Relaxed structures from a DFT study of C on Si's site at the 90° Shockley partial in Si (Fd-3m)

They can include metastable forms and reference structures, such as a clean host or a free molecule. Learned potentials proposed many of the starting structures, and made any amorphous part.

The defect in the dipole's cell (CSi575), relaxed in r2SCAN:
576
Lattice="18.8433 -18.9121 -0.0004 21.0148 18.9121 -0.0003 0 0 15.3992" pbc="T T T"
Si 16.456 -12.99 0.049
Si 23.092 -12.98 0.045
Si 18.671 -12.2 0.041
Si 25.267 -12.14 0.036
Si 11.929 -9.854 0.033
Si 14.168 -9.051 0.001
Si 9.704 -5.789 0.048
Si 30.717 5.791 0.044
Si 26.253 9.056 0
Si 28.493 9.854 0.033
Si 15.155 12.171 0.037
Si 21.747 12.213 0.042
Si 17.329 13.006 0.047
Si 21.01 -16.146 0.105
Si 16.557 -15.348 0.094
Si 7.472 -6.657 0.053
Si 9.694 -3.373 0.069
C 31.748 -2.919 0.144
Si 5.06 -2.749 0.111
Si 35.364 2.753 0.108
Si 8.647 2.896 0.129
Si 30.716 3.375 0.064
Si 4.344 3.576 0.103
Si 32.947 6.657 0.051
Si 23.963 12.999 0.051
Si 17.241 15.359 0.108
Si 23.86 15.359 0.096
Si 19.416 16.166 0.105
Si 37.947 -0.39 0.196
Si 2.48 0.407 0.197
Si 4.737 -0.392 0.263
Si 35.692 0.402 0.261
Si 31.414 -0.964 0.459
Si 9.09 0.618 0.534
Si 29.125 -0.685 1.385
Si 11.361 0.628 1.423
Si 15.748 -0.394 1.688
Si 22.425 -0.383 1.749
Si 24.689 0.406 1.687
Si 26.376 -5.932 1.841
Si 26.467 -3.604 1.778
Si 13.151 -3.474 1.823
Si 19.911 -3.538 1.825
Si 32.693 -3.548 1.755
Si 28.696 -2.944 1.768
Si 15.454 -2.74 1.817
Si 22.15 -2.732 1.813
Si 18.011 0.399 1.75
Si 18.286 2.75 1.813
Si 24.975 2.752 1.817
Si 11.776 2.91 1.784
Si 27.275 3.479 1.825
Si 13.991 3.596 1.801
Si 20.523 3.554 1.824
Si 14.053 5.935 1.842
Si 15.291 -9.847 1.93
Si 21.95 -9.842 1.916
Si 28.522 -9.795 1.864
Si 17.524 -9.058 1.917
Si 24.147 -9.036 1.905
Si 30.739 -6.796 1.856
Si 17.562 -6.693 1.875
Si 24.169 -6.695 1.862
Si 13.086 -5.855 1.879
Si 19.796 -5.898 1.866
Si 32.879 -5.903 1.916
Si 20.628 5.913 1.865
Si 27.338 5.86 1.879
Si 16.255 6.712 1.865
Si 22.862 6.702 1.874
Si 9.685 6.801 1.858
Si 16.274 9.058 1.907
Si 22.894 9.066 1.918
Si 11.904 9.803 1.864
Si 25.127 9.847 1.93
Si 18.472 9.859 1.917
Si 17.696 -16.141 2.027
Si 19.893 -15.347 2.021
Si 13.081 -13.041 1.981
Si 19.787 -12.992 1.972
Si 15.31 -12.222 1.968
Si 21.985 -12.196 1.963
Si 10.814 -9.029 1.959
Si 10.827 -6.623 1.961
Si 6.314 -5.888 1.984
Si 6.239 -3.515 2.024
Si 34.891 -2.765 1.98
Si 8.462 -2.65 2.031
Si 31.942 2.583 1.986
Si 5.438 2.77 2.039
Si 34.16 3.49 2.011
Si 7.567 3.662 2.041
Si 7.508 5.994 1.967
Si 29.597 6.622 1.958
Si 29.609 9.029 1.959
Si 18.432 12.213 1.962
Si 25.101 12.219 1.97
Si 20.63 13.006 1.972
Si 20.522 15.361 2.022
Si 22.722 16.153 2.03
Si 1.408 -0.397 2.115
Si 39.015 0.412 2.114
Si 34.619 -0.416 2.201
Si 5.804 0.422 2.212
Si 32.31 0.21 2.304
Si 8.085 -0.312 2.393
Si 12.376 -0.304 3.418
Si 28.093 0.286 3.389
Si 25.785 -0.4 3.573
Si 14.671 0.406 3.589
Si 29.648 -3.756 3.749
Si 16.559 -3.538 3.748
Si 23.232 -3.527 3.733
Si 18.822 -2.747 3.746
Si 25.465 -2.743 3.702
Si 12.026 -2.647 3.741
Si 19.088 -0.394 3.682
Si 21.346 0.411 3.68
Si 28.409 2.634 3.729
Si 14.998 2.751 3.718
Si 21.61 2.763 3.745
Si 17.219 3.546 3.742
Si 23.872 3.549 3.747
Si 10.773 3.76 3.734
Si 18.64 -9.841 3.847
Si 25.226 -9.825 3.836
Si 14.169 -9.051 3.85
Si 27.423 -9.051 3.792
Si 20.856 -9.046 3.836
Si 14.2 -6.669 3.808
Si 20.892 -6.687 3.794
Si 27.428 -6.732 3.774
Si 29.646 -6.059 3.771
Si 16.456 -5.901 3.795
Si 23.109 -5.884 3.783
Si 17.32 5.905 3.785
Si 23.969 5.913 3.794
Si 10.779 6.066 3.772
Si 12.998 6.743 3.771
Si 19.536 6.704 3.795
Si 26.225 6.675 3.808
Si 12.999 9.064 3.792
Si 19.565 9.063 3.837
Si 15.178 9.882 3.816
Si 21.78 9.854 3.848
Si 16.549 -15.351 3.941
Si 16.454 -12.992 3.898
Si 23.082 -12.991 3.895
Si 18.67 -12.202 3.89
Si 25.255 -12.158 3.887
Si 11.93 -9.855 3.882
Si 7.472 -6.658 3.904
Si 9.704 -5.79 3.899
Si 9.693 -3.373 3.92
Si 31.775 -2.888 3.875
Si 30.74 3.345 3.893
Si 30.725 5.772 3.885
Si 32.949 6.656 3.899
Si 26.252 9.057 3.851
Si 28.493 9.854 3.883
Si 15.137 12.231 3.853
Si 21.745 12.214 3.891
Si 17.325 13.01 3.888
Si 23.961 12.999 3.901
Si 17.17 15.356 3.915
Si 23.86 15.359 3.947
Si 19.364 16.161 3.931
Si 21.006 -16.151 3.955
Si 5.059 -2.749 3.963
Si 37.936 -0.391 4.04
Si 2.479 0.403 4.047
Si 35.352 2.751 3.952
Si 8.647 2.898 3.979
Si 4.339 3.568 3.954
Si 4.736 -0.392 4.114
Si 35.68 0.398 4.106
Si 31.334 -0.626 4.356
Si 9.09 0.619 4.384
Si 29.074 -0.625 5.27
Si 11.361 0.63 5.273
Si 15.749 -0.394 5.539
Si 24.699 0.401 5.526
Si 28.657 -2.901 5.648
Si 22.432 -0.384 5.593
Si 18.011 0.401 5.601
Si 11.777 2.912 5.633
Si 28.519 -9.798 5.716
Si 30.735 -6.787 5.711
Si 17.565 -6.69 5.724
Si 24.169 -6.692 5.715
Si 13.087 -5.855 5.729
Si 19.8 -5.897 5.714
Si 26.375 -5.924 5.694
Si 26.444 -3.586 5.653
Si 13.153 -3.474 5.674
Si 19.918 -3.537 5.671
Si 15.457 -2.74 5.668
Si 22.159 -2.734 5.657
Si 24.98 2.747 5.661
Si 18.285 2.753 5.665
Si 27.282 3.471 5.663
Si 13.991 3.6 5.651
Si 20.522 3.554 5.674
Si 14.051 5.939 5.692
Si 20.627 5.914 5.716
Si 27.341 5.854 5.723
Si 16.25 6.729 5.707
Si 22.861 6.703 5.725
Si 9.685 6.798 5.71
Si 16.263 9.081 5.743
Si 11.902 9.809 5.716
Si 13.091 -13.022 5.831
Si 19.785 -12.994 5.822
Si 15.318 -12.211 5.818
Si 21.983 -12.198 5.813
Si 15.296 -9.839 5.779
Si 21.948 -9.843 5.767
Si 17.528 -9.054 5.767
Si 10.815 -9.03 5.808
Si 24.144 -9.037 5.756
Si 10.828 -6.624 5.811
Si 32.908 -5.965 5.811
Si 6.313 -5.889 5.835
Si 32.843 -3.637 5.842
Si 7.507 5.992 5.818
Si 29.602 6.613 5.8
Si 29.612 9.023 5.805
Si 22.892 9.067 5.769
Si 25.125 9.848 5.781
Si 18.467 9.863 5.764
Si 18.425 12.217 5.81
Si 25.098 12.219 5.821
Si 20.623 13.008 5.819
Si 17.69 -16.144 5.874
Si 19.888 -15.35 5.87
Si 6.235 -3.516 5.876
Si 34.973 -2.76 5.881
Si 8.46 -2.651 5.883
Si 31.96 2.647 5.868
Si 5.437 2.768 5.889
Si 34.179 3.517 5.866
Si 7.566 3.66 5.892
Si 20.494 15.362 5.857
Si 22.701 16.151 5.871
Si 1.403 -0.399 5.963
Si 39.01 0.408 5.96
Si 34.619 -0.414 6.055
Si 5.803 0.42 6.063
Si 8.084 -0.311 6.243
Si 32.34 0.309 6.216
Si 12.377 -0.303 7.268
Si 28.054 0.312 7.261
Si 25.762 -0.395 7.436
Si 14.672 0.408 7.438
Si 19.094 -0.396 7.529
Si 21.352 0.409 7.527
Si 27.421 -9.049 7.643
Si 20.89 -6.687 7.646
Si 27.427 -6.729 7.624
Si 29.645 -6.053 7.627
Si 16.459 -5.9 7.645
Si 23.106 -5.884 7.636
Si 29.656 -3.75 7.598
Si 16.566 -3.537 7.598
Si 23.216 -3.527 7.594
Si 18.833 -2.748 7.596
Si 25.437 -2.738 7.571
Si 12.026 -2.646 7.59
Si 28.402 2.652 7.585
Si 14.998 2.753 7.567
Si 21.614 2.761 7.593
Si 23.876 3.546 7.594
Si 17.216 3.557 7.59
Si 10.773 3.759 7.584
Si 17.313 5.921 7.633
Si 23.972 5.91 7.642
Si 10.779 6.064 7.623
Si 12.997 6.744 7.622
Si 19.533 6.709 7.644
Si 12.998 9.065 7.645
Si 16.456 -12.99 7.749
Si 23.081 -12.992 7.745
Si 18.671 -12.201 7.741
Si 25.254 -12.158 7.737
Si 11.931 -9.852 7.733
Si 18.64 -9.84 7.698
Si 25.225 -9.824 7.687
Si 14.171 -9.049 7.7
Si 20.855 -9.046 7.687
Si 14.202 -6.667 7.658
Si 9.704 -5.791 7.748
Si 30.721 5.789 7.743
Si 26.228 6.671 7.654
Si 19.558 9.068 7.687
Si 26.254 9.053 7.698
Si 28.496 9.848 7.731
Si 15.189 9.852 7.687
Si 21.775 9.857 7.697
Si 15.156 12.187 7.739
Si 21.737 12.218 7.742
Si 17.332 13.005 7.746
Si 21.003 -16.153 7.804
Si 16.553 -15.35 7.793
Si 7.473 -6.662 7.752
Si 9.694 -3.373 7.769
Si 31.779 -2.888 7.83
Si 5.045 -2.751 7.811
Si 35.357 2.756 7.806
Si 8.647 2.897 7.829
Si 30.732 3.374 7.76
Si 4.337 3.567 7.803
Si 32.95 6.66 7.75
Si 23.955 13 7.75
Si 17.223 15.354 7.803
Si 23.839 15.359 7.796
Si 19.399 16.161 7.805
Si 37.941 -0.392 7.894
Si 2.474 0.401 7.896
Si 4.732 -0.393 7.963
Si 35.687 0.401 7.956
Si 31.336 -0.61 8.215
Si 9.09 0.618 8.234
Si 29.071 -0.616 9.117
Si 11.362 0.629 9.123
Si 15.751 -0.394 9.387
Si 18.014 0.401 9.447
Si 24.687 0.404 9.388
Si 26.377 -5.92 9.546
Si 26.448 -3.582 9.507
Si 13.153 -3.474 9.522
Si 19.921 -3.537 9.53
Si 28.661 -2.895 9.497
Si 15.457 -2.74 9.515
Si 22.165 -2.733 9.524
Si 22.426 -0.383 9.45
Si 24.978 2.75 9.515
Si 18.286 2.753 9.508
Si 11.777 2.912 9.483
Si 27.278 3.48 9.52
Si 13.991 3.599 9.5
Si 20.524 3.554 9.521
Si 14.052 5.939 9.542
Si 15.297 -9.838 9.63
Si 21.949 -9.842 9.618
Si 28.519 -9.795 9.566
Si 17.529 -9.053 9.618
Si 24.145 -9.034 9.608
Si 30.735 -6.782 9.568
Si 17.566 -6.689 9.575
Si 24.171 -6.69 9.566
Si 13.086 -5.855 9.578
Si 19.801 -5.896 9.567
Si 20.628 5.914 9.562
Si 27.34 5.86 9.576
Si 16.25 6.728 9.57
Si 22.862 6.702 9.571
Si 9.685 6.8 9.56
Si 16.263 9.079 9.62
Si 22.892 9.066 9.615
Si 11.901 9.814 9.568
Si 25.126 9.846 9.627
Si 18.466 9.863 9.621
Si 17.691 -16.143 9.728
Si 19.889 -15.349 9.722
Si 13.092 -13.019 9.682
Si 19.786 -12.993 9.672
Si 15.319 -12.209 9.669
Si 21.984 -12.197 9.664
Si 10.815 -9.029 9.659
Si 10.828 -6.623 9.66
Si 32.909 -5.967 9.678
Si 6.313 -5.889 9.682
Si 6.235 -3.516 9.72
Si 34.973 -2.76 9.746
Si 8.46 -2.651 9.729
Si 31.96 2.655 9.725
Si 5.437 2.769 9.738
Si 34.18 3.521 9.72
Si 7.566 3.661 9.741
Si 7.507 5.993 9.668
Si 29.6 6.616 9.661
Si 29.611 9.025 9.66
Si 18.424 12.216 9.67
Si 25.098 12.218 9.667
Si 20.622 13.007 9.677
Si 20.492 15.361 9.738
Si 22.7 16.15 9.737
Si 32.845 -3.641 9.789
Si 1.403 -0.399 9.816
Si 39.011 0.409 9.814
Si 34.624 -0.413 9.905
Si 5.802 0.421 9.911
Si 8.084 -0.312 10.092
Si 32.349 0.32 10.069
Si 12.377 -0.305 11.117
Si 28.056 0.313 11.112
Si 25.767 -0.394 11.289
Si 14.672 0.406 11.287
Si 16.559 -3.537 11.447
Si 18.823 -2.746 11.445
Si 25.479 -2.738 11.445
Si 12.026 -2.647 11.438
Si 19.09 -0.394 11.381
Si 21.349 0.411 11.382
Si 28.402 2.651 11.437
Si 14.999 2.751 11.416
Si 21.611 2.763 11.443
Si 17.22 3.546 11.438
Si 23.873 3.549 11.445
Si 10.773 3.76 11.434
Si 18.642 -9.84 11.548
Si 25.229 -9.82 11.537
Si 20.858 -9.044 11.539
Si 27.425 -9.044 11.493
Si 14.2 -6.668 11.508
Si 20.895 -6.685 11.497
Si 27.432 -6.723 11.476
Si 29.649 -6.042 11.484
Si 16.456 -5.901 11.494
Si 23.113 -5.88 11.489
Si 29.659 -3.735 11.455
Si 23.243 -3.525 11.457
Si 17.321 5.904 11.481
Si 23.97 5.912 11.492
Si 10.78 6.066 11.473
Si 12.998 6.744 11.472
Si 19.536 6.704 11.493
Si 26.225 6.674 11.506
Si 12.999 9.064 11.494
Si 19.565 9.063 11.537
Si 26.252 9.056 11.549
Si 21.781 9.854 11.547
Si 16.551 -15.349 11.646
Si 16.456 -12.99 11.6
Si 23.084 -12.989 11.595
Si 18.672 -12.2 11.592
Si 25.256 -12.155 11.587
Si 11.93 -9.854 11.584
Si 14.169 -9.05 11.55
Si 7.472 -6.658 11.601
Si 9.704 -5.79 11.597
Si 9.693 -3.373 11.617
Si 30.735 3.353 11.628
Si 30.722 5.778 11.602
Si 32.948 6.657 11.602
Si 15.179 9.88 11.558
Si 28.493 9.854 11.581
Si 15.135 12.229 11.63
Si 21.745 12.214 11.592
Si 17.323 13.009 11.606
Si 23.961 12.999 11.6
Si 23.86 15.359 11.644
Si 21.007 -16.15 11.654
Si 5.059 -2.749 11.659
Si 37.941 -0.391 11.747
Si 2.478 0.404 11.746
Si 35.354 2.753 11.661
Si 8.648 2.898 11.678
Si 4.34 3.57 11.653
Si 17.166 15.353 11.695
Si 19.361 16.159 11.681
Si 31.778 -2.89 11.784
Si 4.736 -0.392 11.813
Si 35.689 0.4 11.806
Si 31.345 -0.602 12.055
Si 9.09 0.618 12.083
Si 29.087 -0.602 12.966
Si 11.361 0.628 12.971
Si 15.748 -0.394 13.237
Si 24.696 0.405 13.243
Si 22.429 -0.383 13.302
Si 18.011 0.4 13.299
Si 11.777 2.91 13.332
Si 13.992 3.596 13.349
Si 28.523 -9.792 13.415
Si 30.742 -6.79 13.417
Si 17.562 -6.692 13.424
Si 24.182 -6.681 13.418
Si 13.085 -5.855 13.428
Si 19.796 -5.897 13.415
Si 26.391 -5.906 13.399
Si 26.517 -3.57 13.388
Si 13.151 -3.474 13.372
Si 19.911 -3.537 13.374
Si 28.759 -2.884 13.407
Si 15.454 -2.74 13.366
Si 22.151 -2.732 13.365
Si 18.286 2.75 13.361
Si 24.975 2.751 13.365
Si 27.275 3.478 13.37
Si 20.523 3.554 13.372
Si 14.053 5.935 13.39
Si 20.629 5.913 13.413
Si 27.338 5.86 13.427
Si 16.256 6.711 13.411
Si 22.862 6.702 13.423
Si 9.686 6.802 13.411
Si 11.905 9.808 13.417
Si 13.082 -13.036 13.532
Si 19.789 -12.989 13.522
Si 15.311 -12.219 13.518
Si 21.988 -12.192 13.514
Si 15.292 -9.845 13.48
Si 21.955 -9.836 13.469
Si 17.525 -9.057 13.467
Si 10.814 -9.029 13.509
Si 24.153 -9.026 13.458
Si 10.827 -6.623 13.51
Si 6.314 -5.888 13.533
Si 7.509 5.995 13.518
Si 29.596 6.624 13.507
Si 29.609 9.03 13.508
Si 16.275 9.056 13.455
Si 22.894 9.066 13.466
Si 25.127 9.847 13.479
Si 18.472 9.859 13.468
Si 18.431 12.213 13.518
Si 25.101 12.218 13.519
Si 20.63 13.005 13.524
Si 17.696 -16.14 13.577
Si 19.894 -15.346 13.571
Si 32.876 -5.891 13.578
Si 6.239 -3.515 13.572
Si 8.462 -2.65 13.58
Si 31.949 2.597 13.607
Si 5.439 2.77 13.588
Si 34.167 3.497 13.576
Si 7.567 3.662 13.591
Si 20.522 15.361 13.572
Si 22.721 16.154 13.577
Si 34.887 -2.769 13.655
Si 1.408 -0.397 13.665
Si 39.015 0.413 13.663
Si 34.634 -0.415 13.759
Si 5.804 0.422 13.761
Si 32.686 -3.538 13.889
Si 8.085 -0.312 13.942
Si 32.349 0.235 13.951
Si 12.376 -0.304 14.967
Si 28.083 0.31 14.969
Si 25.78 -0.392 15.145
Si 14.671 0.406 15.138
Si 19.089 -0.395 15.23
Si 21.346 0.411 15.23
Si 27.451 -9.009 15.341
Si 20.89 -6.686 15.344
Si 27.473 -6.675 15.323
Si 29.706 -5.98 15.325
Si 16.455 -5.902 15.344
Si 23.105 -5.882 15.334
Si 29.949 -3.654 15.341
Si 16.558 -3.538 15.297
Si 23.219 -3.525 15.292
Si 18.822 -2.747 15.295
Si 25.444 -2.735 15.269
Si 12.026 -2.647 15.289
Si 28.394 2.653 15.291
Si 14.999 2.751 15.266
Si 21.611 2.763 15.294
Si 17.22 3.546 15.29
Si 23.873 3.55 15.297
Si 10.773 3.757 15.283
Si 17.32 5.905 15.333
Si 23.97 5.912 15.343
Si 10.779 6.062 15.322
Si 12.998 6.737 15.32
Si 19.536 6.703 15.344
Si 13.001 9.056 15.341
Si 18.64 -9.84 15.397
Si 25.249 -9.799 15.386
Si 20.856 -9.045 15.386
Si 14.199 -6.669 15.358
Si 26.225 6.674 15.357
Si 19.566 9.062 15.387
Si 15.194 9.839 15.385
Si 21.782 9.853 15.397
